Relaxed structures from a DFT study of Mg on Ir's site at the 1/2⟨110⟩ 60° dislocation in Ir (Fm-3m)

They can include metastable forms and reference structures, such as a clean host or a free molecule. Learned potentials proposed many of the starting structures, and made any amorphous part.

The defect in the dipole's cell (Ir629Mg), relaxed in PBEsol with the first 420 atoms held:
630
Lattice="41.2196 0 -0.6772 1.2199 26.5685 0.7014 0 0 8.1259" pbc="T T T"
Ir 29.19 1.041 -0.292
Ir 24.336 1.26 -0.314
Ir 30.854 3.17 -0.224
Ir 26.027 3.374 -0.24
Ir 32.51 5.323 -0.163
Ir 27.737 5.492 -0.171
Ir 22.82 5.698 -0.175
Ir 37.247 5.254 -0.142
Ir 34.148 7.5 -0.118
Ir 38.822 7.468 -0.115
Ir 29.502 7.641 -0.119
Ir 24.94 7.872 -0.109
Ir 20.484 8.04 -0.073
Ir 35.735 9.694 -0.085
Ir 40.367 9.702 -0.11
Ir 31.114 9.81 -0.072
Ir 26.536 10.019 -0.053
Ir 16.011 7.983 0.024
Ir 21.998 10.23 -0.01
Ir 32.693 11.983 -0.032
Ir 28.119 12.183 -0.007
Ir 23.564 12.403 0.025
Ir 29.71 14.351 0.036
Ir 17.475 10.246 0.074
Ir 19.005 12.484 0.07
Ir 25.146 14.57 0.064
Ir 15.953 14.682 0.139
Ir 20.551 14.695 0.09
Ir 31.289 16.51 0.081
Ir 26.728 16.74 0.107
Ir 22.118 16.889 0.12
Ir 12.946 10.178 0.213
Ir 14.444 12.432 0.158
Ir 11.351 14.57 0.23
Ir 28.342 18.902 0.157
Ir 23.715 19.074 0.159
Ir 30.177 21.048 0.21
Ir 25.382 21.24 0.206
Ir 11.497 7.925 0.259
Ir 9.859 12.287 0.304
Ir 31.897 23.159 0.285
Ir 27.056 23.379 0.269
Ir 28.732 25.497 0.338
Ir 23.893 25.694 0.313
Ir 8.376 9.992 0.387
Ir 2.274 7.549 0.544
Ir 6.922 7.704 0.468
Ir 3.773 9.811 0.503
Ir 0.762 5.301 0.563
Ir 5.506 5.436 0.586
Ir 8.803 3.365 0.669
Ir 10.305 5.602 0.677
Ir 12.145 1.304 0.775
Ir 17.028 1.386 0.948
Ir 13.699 3.519 0.879
Ir 21.9 1.357 1.022
Ir 18.641 3.585 1.041
Ir 31.609 0.943 1.074
Ir 26.766 1.15 1.052
Ir 33.252 3.097 1.143
Ir 28.447 3.265 1.122
Ir 23.597 3.489 1.104
Ir 15.245 5.711 1.092
Ir 34.88 5.274 1.2
Ir 39.614 5.263 1.228
Ir 30.131 5.398 1.186
Ir 25.317 5.599 1.183
Ir 20.22 5.746 1.175
Ir 36.484 7.469 1.239
Ir 41.159 7.496 1.235
Ir 31.819 7.558 1.235
Ir 27.206 7.746 1.238
Ir 18.258 8.008 1.315
Ir 22.705 7.995 1.259
Ir 33.421 9.737 1.276
Ir 38.051 9.682 1.26
Ir 28.818 9.905 1.289
Ir 24.265 10.141 1.319
Ir 34.992 11.925 1.309
Ir 30.401 12.073 1.334
Ir 19.733 10.259 1.379
Ir 25.842 12.299 1.363
Ir 21.284 12.469 1.398
Ir 31.987 14.239 1.375
Ir 27.432 14.466 1.405
Ir 22.851 14.649 1.43
Ir 13.752 7.978 1.495
Ir 15.216 10.219 1.49
Ir 16.726 12.467 1.462
Ir 13.652 14.636 1.533
Ir 18.251 14.704 1.465
Ir 29.015 16.632 1.451
Ir 24.428 16.827 1.468
Ir 15.171 16.891 1.512
Ir 19.802 16.921 1.481
Ir 30.62 18.785 1.506
Ir 26.037 19 1.513
Ir 16.707 19.131 1.51
Ir 21.382 19.122 1.511
Ir 13.537 21.285 1.504
Ir 18.272 21.353 1.531
Ir 15.081 23.522 1.514
Ir 11.82 25.629 1.454
Ir 12.154 12.372 1.579
Ir 27.77 21.151 1.564
Ir 23.007 21.306 1.554
Ir 29.471 23.274 1.63
Ir 24.653 23.467 1.613
Ir 19.867 23.557 1.579
Ir 16.652 25.742 1.564
Ir 21.483 25.749 1.647
Ir 9.222 7.81 1.74
Ir 10.664 10.097 1.656
Ir 31.159 25.386 1.703
Ir 26.309 25.604 1.682
Ir 6.079 9.893 1.807
Ir 3.131 5.362 1.928
Ir 4.603 7.618 1.871
Ir 1.461 9.747 1.895
Ir 6.399 3.274 1.99
Ir 7.892 5.521 1.958
Ir 9.719 1.218 2.072
Ir 11.224 3.461 2.081
Ir 14.583 1.353 2.225
Ir 19.468 1.397 2.347
Ir 16.165 3.555 2.34
Ir 12.782 5.647 2.277
Ir 29.19 1.041 2.416
Ir 24.336 1.26 2.395
Ir 21.138 3.581 2.435
Ir 30.854 3.17 2.485
Ir 26.027 3.374 2.469
Ir 32.51 5.323 2.546
Ir 27.737 5.492 2.538
Ir 17.706 5.741 2.507
Ir 22.82 5.698 2.534
Ir 37.247 5.254 2.567
Ir 34.148 7.5 2.59
Ir 38.822 7.468 2.594
Ir 29.502 7.641 2.589
Ir 24.94 7.872 2.6
Ir 20.484 8.04 2.636
Ir 35.735 9.694 2.624
Ir 40.367 9.702 2.598
Ir 31.114 9.81 2.636
Ir 16.011 7.983 2.732
Ir 26.536 10.019 2.656
Ir 21.998 10.23 2.698
Ir 32.693 11.983 2.677
Ir 28.119 12.183 2.702
Ir 23.564 12.403 2.733
Ir 29.71 14.351 2.745
Ir 17.475 10.246 2.783
Ir 19.005 12.484 2.778
Ir 25.146 14.57 2.772
Ir 15.953 14.682 2.848
Ir 20.551 14.695 2.799
Ir 31.289 16.51 2.79
Ir 26.728 16.74 2.816
Ir 17.486 16.921 2.847
Ir 22.118 16.889 2.828
Ir 12.688 23.464 2.837
Ir 12.946 10.178 2.922
Ir 14.444 12.432 2.867
Ir 11.351 14.57 2.938
Ir 12.857 16.839 2.896
Ir 28.342 18.902 2.866
Ir 14.371 19.093 2.871
Ir 19.045 19.142 2.863
Ir 23.715 19.074 2.867
Ir 30.177 21.048 2.919
Ir 25.382 21.24 2.915
Ir 15.905 21.333 2.87
Ir 20.639 21.343 2.898
Ir 17.475 23.554 2.904
Ir 14.233 25.7 2.857
Ir 11.497 7.925 2.968
Ir 9.859 12.287 3.013
Ir 31.897 23.159 2.993
Ir 27.056 23.379 2.977
Ir 22.258 23.529 2.953
Ir 28.732 25.497 3.046
Ir 23.893 25.694 3.022
Ir 19.07 25.762 2.969
Ir 8.376 9.992 3.096
Ir 6.922 7.704 3.177
Ir 3.773 9.811 3.212
Ir 0.762 5.301 3.272
Ir 5.506 5.436 3.295
Ir 2.274 7.549 3.253
Ir 8.803 3.365 3.377
Ir 10.305 5.602 3.386
Ir 12.145 1.304 3.484
Ir 13.699 3.519 3.587
Ir 17.028 1.386 3.657
Ir 21.9 1.357 3.731
Ir 18.641 3.585 3.749
Ir 31.609 0.943 3.783
Ir 26.766 1.15 3.761
Ir 28.447 3.265 3.831
Ir 23.597 3.489 3.813
Ir 15.245 5.711 3.801
Ir 33.252 3.097 3.852
Ir 34.88 5.274 3.908
Ir 39.614 5.263 3.937
Ir 30.131 5.398 3.894
Ir 25.317 5.599 3.892
Ir 20.22 5.746 3.883
Ir 36.484 7.469 3.947
Ir 41.159 7.496 3.944
Ir 31.819 7.558 3.943
Ir 27.206 7.746 3.947
Ir 18.258 8.008 4.023
Ir 22.705 7.995 3.968
Ir 33.421 9.737 3.985
Ir 38.051 9.682 3.968
Ir 28.818 9.905 3.998
Ir 24.265 10.141 4.028
Ir 34.992 11.925 4.018
Ir 30.401 12.073 4.043
Ir 19.733 10.259 4.088
Ir 25.842 12.299 4.071
Ir 21.284 12.469 4.106
Ir 31.987 14.239 4.084
Ir 27.432 14.466 4.114
Ir 22.851 14.649 4.139
Ir 13.752 7.978 4.203
Ir 15.216 10.219 4.199
Ir 16.726 12.467 4.17
Ir 13.652 14.636 4.241
Ir 18.251 14.704 4.174
Ir 29.015 16.632 4.16
Ir 24.428 16.827 4.177
Ir 15.171 16.891 4.221
Ir 19.802 16.921 4.19
Ir 30.62 18.785 4.215
Ir 26.037 19 4.222
Ir 16.707 19.132 4.218
Ir 21.382 19.122 4.219
Ir 13.537 21.285 4.213
Ir 18.272 21.353 4.239
Ir 15.081 23.522 4.222
Ir 11.82 25.629 4.163
Ir 12.154 12.372 4.288
Ir 27.77 21.151 4.273
Ir 23.007 21.306 4.263
Ir 29.471 23.274 4.339
Ir 24.653 23.467 4.322
Ir 19.867 23.557 4.287
Ir 16.652 25.742 4.273
Ir 9.222 7.81 4.449
Ir 10.664 10.097 4.365
Ir 31.159 25.386 4.411
Ir 26.309 25.604 4.39
Ir 21.483 25.749 4.355
Ir 6.079 9.893 4.516
Ir 3.131 5.362 4.637
Ir 4.603 7.618 4.579
Ir 1.461 9.747 4.604
Ir 6.399 3.274 4.699
Ir 7.892 5.521 4.667
Ir 9.719 1.218 4.78
Ir 11.224 3.461 4.79
Ir 14.583 1.353 4.933
Ir 16.165 3.555 5.048
Ir 12.782 5.647 4.985
Ir 29.19 1.041 5.125
Ir 24.336 1.26 5.103
Ir 19.468 1.397 5.056
Ir 21.138 3.581 5.144
Ir 30.854 3.17 5.194
Ir 26.027 3.374 5.178
Ir 27.737 5.492 5.246
Ir 17.706 5.741 5.216
Ir 22.82 5.698 5.243
Ir 32.51 5.323 5.254
Ir 37.247 5.254 5.275
Ir 34.148 7.5 5.299
Ir 38.822 7.468 5.302
Ir 29.502 7.641 5.298
Ir 24.94 7.872 5.308
Ir 20.484 8.04 5.344
Ir 35.735 9.694 5.333
Ir 40.367 9.702 5.307
Ir 31.114 9.81 5.345
Ir 16.011 7.983 5.441
Ir 26.536 10.019 5.365
Ir 21.998 10.23 5.407
Ir 32.693 11.983 5.385
Ir 28.119 12.183 5.411
Ir 23.564 12.403 5.442
Ir 17.475 10.246 5.492
Ir 19.005 12.484 5.487
Ir 29.71 14.351 5.454
Ir 25.146 14.57 5.481
Ir 20.551 14.695 5.508
Ir 31.289 16.51 5.499
Ir 26.728 16.74 5.525
Ir 22.118 16.889 5.537
Ir 12.688 23.464 5.546
Ir 12.946 10.178 5.63
Ir 14.444 12.432 5.576
Ir 11.351 14.57 5.647
Ir 15.953 14.682 5.556
Ir 12.857 16.839 5.605
Ir 17.486 16.921 5.556
Ir 28.342 18.902 5.574
Ir 14.371 19.093 5.58
Ir 19.045 19.142 5.572
Ir 23.715 19.074 5.576
Ir 30.177 21.048 5.628
Ir 25.382 21.24 5.623
Ir 15.905 21.333 5.579
Ir 20.639 21.343 5.607
Ir 17.475 23.554 5.613
Ir 14.233 25.7 5.565
Ir 11.497 7.925 5.676
Ir 9.859 12.287 5.722
Ir 31.897 23.159 5.702
Ir 27.056 23.379 5.686
Ir 22.258 23.529 5.662
Ir 23.893 25.694 5.73
Ir 19.07 25.762 5.678
Ir 8.376 9.992 5.804
Ir 28.732 25.497 5.755
Ir 6.922 7.704 5.885
Ir 3.773 9.811 5.921
Ir 0.762 5.301 5.981
Ir 5.506 5.436 6.003
Ir 2.274 7.549 5.961
Ir 8.803 3.365 6.086
Ir 10.305 5.602 6.094
Ir 12.145 1.304 6.192
Ir 13.699 3.519 6.296
Ir 17.028 1.386 6.366
Ir 21.9 1.357 6.439
Ir 31.609 0.943 6.492
Ir 26.766 1.15 6.47
Ir 28.447 3.265 6.539
Ir 23.597 3.489 6.521
Ir 18.641 3.585 6.458
Ir 15.245 5.711 6.509
Ir 33.252 3.097 6.561
Ir 34.88 5.274 6.617
Ir 39.614 5.263 6.645
Ir 30.131 5.398 6.603
Ir 25.317 5.599 6.6
Ir 20.22 5.746 6.592
Ir 36.484 7.469 6.656
Ir 41.159 7.496 6.652
Ir 31.819 7.558 6.652
Ir 27.206 7.746 6.655
Ir 18.258 8.008 6.732
Ir 22.705 7.995 6.677
Ir 33.421 9.737 6.694
Ir 38.051 9.682 6.677
Ir 28.818 9.905 6.707
Ir 24.265 10.141 6.737
Ir 34.992 11.925 6.726
Ir 19.733 10.259 6.796
Ir 30.401 12.073 6.752
Ir 25.842 12.299 6.78
Ir 21.284 12.469 6.815
Ir 31.987 14.239 6.792
Ir 27.432 14.466 6.823
Ir 22.851 14.649 6.848
Ir 13.752 7.978 6.912
Ir 15.216 10.219 6.908
Ir 16.726 12.467 6.879
Ir 18.251 14.704 6.882
Ir 29.015 16.632 6.869
Ir 24.428 16.827 6.886
Ir 15.171 16.891 6.929
Ir 19.802 16.921 6.899
Ir 30.62 18.785 6.923
Ir 26.037 19 6.931
Ir 16.707 19.132 6.927
Ir 21.382 19.122 6.928
Ir 13.537 21.285 6.922
Ir 18.272 21.353 6.948
Ir 15.081 23.522 6.931
Ir 11.82 25.629 6.871
Ir 12.154 12.372 6.997
Ir 13.652 14.636 6.95
Ir 27.77 21.151 6.981
Ir 23.007 21.306 6.971
Ir 29.471 23.274 7.048
Ir 24.653 23.467 7.03
Ir 19.867 23.557 6.996
Ir 16.652 25.742 6.982
Ir 10.664 10.097 7.074
Ir 31.159 25.386 7.12
Ir 26.309 25.604 7.099
Ir 21.483 25.749 7.064
Ir 9.222 7.81 7.158
Ir 6.079 9.893 7.224
Ir 3.131 5.362 7.346
Ir 4.603 7.618 7.288
Ir 1.461 9.747 7.313
Ir 6.399 3.274 7.407
Ir 7.892 5.521 7.376
Ir 9.719 1.218 7.489
Ir 11.224 3.461 7.498
Ir 14.583 1.353 7.642
Ir 12.782 5.647 7.694
Ir 19.468 1.397 7.765
Ir 16.165 3.555 7.757
Ir 21.138 3.581 7.852
Ir 17.706 5.741 7.925
Ir 12.857 16.839 8.313
Ir 17.486 16.921 8.265
Ir 14.371 19.093 8.289
Ir 19.045 19.142 8.28
Ir 15.905 21.333 8.287
Ir 20.639 21.343 8.316
Ir 12.688 23.464 8.254
Ir 17.475 23.554 8.321
Ir 14.233 25.7 8.274
Ir 22.258 23.529 8.371
Ir 19.07 25.762 8.387
Ir 34.018 0.877 -0.263
Ir 38.844 0.856 -0.196
Ir 35.643 3.058 -0.194
Ir 40.432 3.064 -0.127
Ir 37.293 11.902 -0.064
Ir 38.827 14.136 -0.056
Ir 40.341 16.367 -0.08
Ir 34.266 14.157 0.003
Ir 35.822 16.352 0.029
Ir 41.792 18.632 -0.034
Ir 37.308 18.581 0.091
Ir 32.864 18.651 0.14
Ir 35.196 20.876 0.211
Ir 40.168 20.871 0.23
Ir 36.815 23.021 0.33
Ir 5.27 12.089 0.446
Ir 6.761 14.385 0.358
Ir 3.665 16.471 0.441
Ir 41.72 23.071 0.432
Ir 38.456 25.215 0.417
Ir 33.59 25.284 0.363
Ir 2.172 14.214 0.51
Ir 2.458 0.944 0.614
Ir 3.995 3.188 0.61
Ir 0.671 11.951 0.552
Ir 7.293 1.124 0.681
Ir 36.428 0.851 1.114
Ir 38.036 3.047 1.187
Ir 39.59 11.913 1.265
Ir 36.546 14.123 1.333
Ir 41.105 14.156 1.252
Ir 38.084 16.354 1.337
Ir 2.124 25.253 1.291
Ir 33.557 16.403 1.413
Ir 39.543 18.619 1.402
Ir 5.489 23.211 1.413
Ir 6.995 25.456 1.393
Ir 35.086 18.574 1.475
Ir 12.038 19.035 1.534
Ir 4.037 20.968 1.455
Ir 8.804 21.144 1.492
Ir 10.295 23.39 1.463
Ir 9.054 14.484 1.644
Ir 10.547 16.769 1.582
Ir 7.398 18.871 1.617
Ir 32.63 20.939 1.567
Ir 37.717 20.862 1.586
Ir 7.565 12.187 1.733
Ir 5.952 16.582 1.701
Ir 39.295 23.034 1.727
Ir 34.333 23.056 1.657
Ir 36.021 25.225 1.739
Ir 4.468 14.286 1.79
Ir 2.833 18.661 1.812
Ir 40.893 25.242 1.836
Ir 0.052 0.876 1.915
Ir 1.601 3.117 1.938
Ir 2.971 12.013 1.859
Ir 1.388 16.403 1.885
Ir 4.872 1.029 2.004
Ir 34.017 0.876 2.446
Ir 1.44 20.93 2.364
Ir 38.853 0.841 2.514
Ir 35.643 3.056 2.514
Ir 40.429 3.065 2.581
Ir 37.292 11.902 2.645
Ir 40.343 16.375 2.633
Ir 41.807 18.638 2.644
Ir 38.825 14.132 2.654
Ir 34.266 14.157 2.711
Ir 35.822 16.351 2.737
Ir 3.049 23.079 2.706
Ir 4.554 25.348 2.708
Ir 37.309 18.571 2.799
Ir 32.864 18.65 2.848
Ir 6.431 21.056 2.846
Ir 7.896 23.306 2.792
Ir 9.41 25.546 2.777
Ir 9.714 18.961 2.918
Ir 35.225 20.881 2.923
Ir 11.173 21.22 2.855
Ir 8.244 16.681 2.988
Ir 40.229 20.876 2.95
Ir 36.816 23.033 3.041
Ir 6.761 14.382 3.065
Ir 3.667 16.482 3.142
Ir 5.098 18.769 3.052
Ir 41.764 23.056 3.148
Ir 38.449 25.218 3.124
Ir 33.589 25.285 3.071
Ir 5.271 12.088 3.154
Ir 2.173 14.213 3.222
Ir 2.46 0.942 3.321
Ir 3.995 3.189 3.319
Ir 0.671 11.951 3.261
Ir 7.292 1.123 3.389
Ir 36.428 0.849 3.825
Ir 38.034 3.048 3.892
Ir 39.591 11.913 3.973
Ir 36.546 14.123 4.042
Ir 41.104 14.157 3.962
Ir 38.085 16.353 4.046
Ir 2.131 25.256 4.003
Ir 33.557 16.403 4.122
Ir 39.548 18.622 4.104
Ir 5.488 23.21 4.121
Ir 6.992 25.454 4.1
Ir 35.086 18.575 4.184
Ir 12.038 19.034 4.243
Ir 4.025 20.964 4.155
Ir 8.796 21.143 4.203
Ir 10.298 23.389 4.171
Ir 10.547 16.768 4.291
Ir 7.4 18.867 4.323
Ir 32.629 20.939 4.271
Ir 37.709 20.861 4.274
Ir 7.565 12.188 4.442
Ir 9.055 14.484 4.353
Ir 5.954 16.578 4.406
Ir 39.289 23.036 4.424
Ir 34.329 23.058 4.362
Ir 4.467 14.29 4.497
Ir 2.833 18.646 4.544
Ir 36.021 25.223 4.45
Ir 40.884 25.244 4.531
Ir 0.052 0.875 4.625
Ir 1.601 3.116 4.647
Ir 2.972 12.012 4.566
Ir 1.384 16.412 4.593
Ir 4.871 1.03 4.71
Ir 1.469 20.922 5.077
Ir 34.018 0.877 5.155
Ir 38.844 0.858 5.222
Ir 35.643 3.058 5.223
Ir 40.431 3.063 5.289
Ir 40.343 16.38 5.343
Ir 37.292 11.902 5.353
Ir 38.823 14.132 5.363
Ir 34.266 14.157 5.42
Ir 35.823 16.353 5.445
Ir 41.796 18.658 5.372
Ir 3.042 23.07 5.441
Ir 4.553 25.345 5.417
Ir 37.309 18.578 5.506
Ir 6.435 21.057 5.542
Ir 7.897 23.308 5.5
Ir 9.41 25.546 5.485
Ir 32.864 18.651 5.558
Ir 9.713 18.959 5.628
Ir 35.186 20.877 5.636
Ir 11.172 21.22 5.562
Ir 8.244 16.681 5.698
Ir 40.166 20.879 5.653
Ir 6.762 14.385 5.775
Ir 3.671 16.46 5.844
Ir 5.103 18.764 5.756
Ir 36.812 23.018 5.751
Ir 38.451 25.214 5.835
Ir 33.59 25.285 5.779
Ir 5.27 12.09 5.862
Ir 2.171 14.211 5.931
Ir 41.742 23.077 5.856
Ir 2.459 0.943 6.029
Ir 3.997 3.189 6.028
Ir 0.671 11.952 5.969
Ir 7.293 1.123 6.098
Ir 36.429 0.847 6.533
Ir 38.036 3.047 6.603
Ir 39.59 11.912 6.682
Ir 41.104 14.155 6.668
Ir 2.134 25.254 6.713
Ir 36.546 14.123 6.751
Ir 33.557 16.403 6.831
Ir 38.083 16.356 6.754
Ir 39.551 18.623 6.817
Ir 5.486 23.211 6.828
Ir 6.999 25.457 6.807
Ir 35.088 18.573 6.892
Ir 4.068 20.943 6.874
Ir 8.802 21.143 6.91
Ir 10.295 23.389 6.879
Ir 10.547 16.768 7
Ir 7.399 18.871 7.033
Ir 12.038 19.035 6.951
Ir 32.64 20.942 6.983
Ir 37.759 20.86 6.992
Ir 9.055 14.484 7.062
Ir 5.952 16.581 7.12
Ir 39.331 23.041 7.14
Ir 34.338 23.059 7.073
Ir 7.565 12.187 7.151
Ir 4.468 14.285 7.207
Ir 2.868 18.607 7.221
Ir 36.019 25.224 7.158
Ir 40.905 25.241 7.246
Ir 0.048 0.874 7.332
Ir 2.972 12.011 7.276
Ir 1.383 16.426 7.302
Ir 4.867 1.025 7.42
Ir 1.602 3.116 7.355
Mg 1.504 20.903 7.789
Ir 3.088 23.109 8.14
Ir 4.575 25.363 8.125
Ir 7.893 23.304 8.209
Ir 9.41 25.547 8.195
Ir 9.712 18.961 8.337
Ir 6.427 21.058 8.262
Ir 11.173 21.221 8.271
Ir 8.244 16.682 8.406
Ir 5.097 18.78 8.469
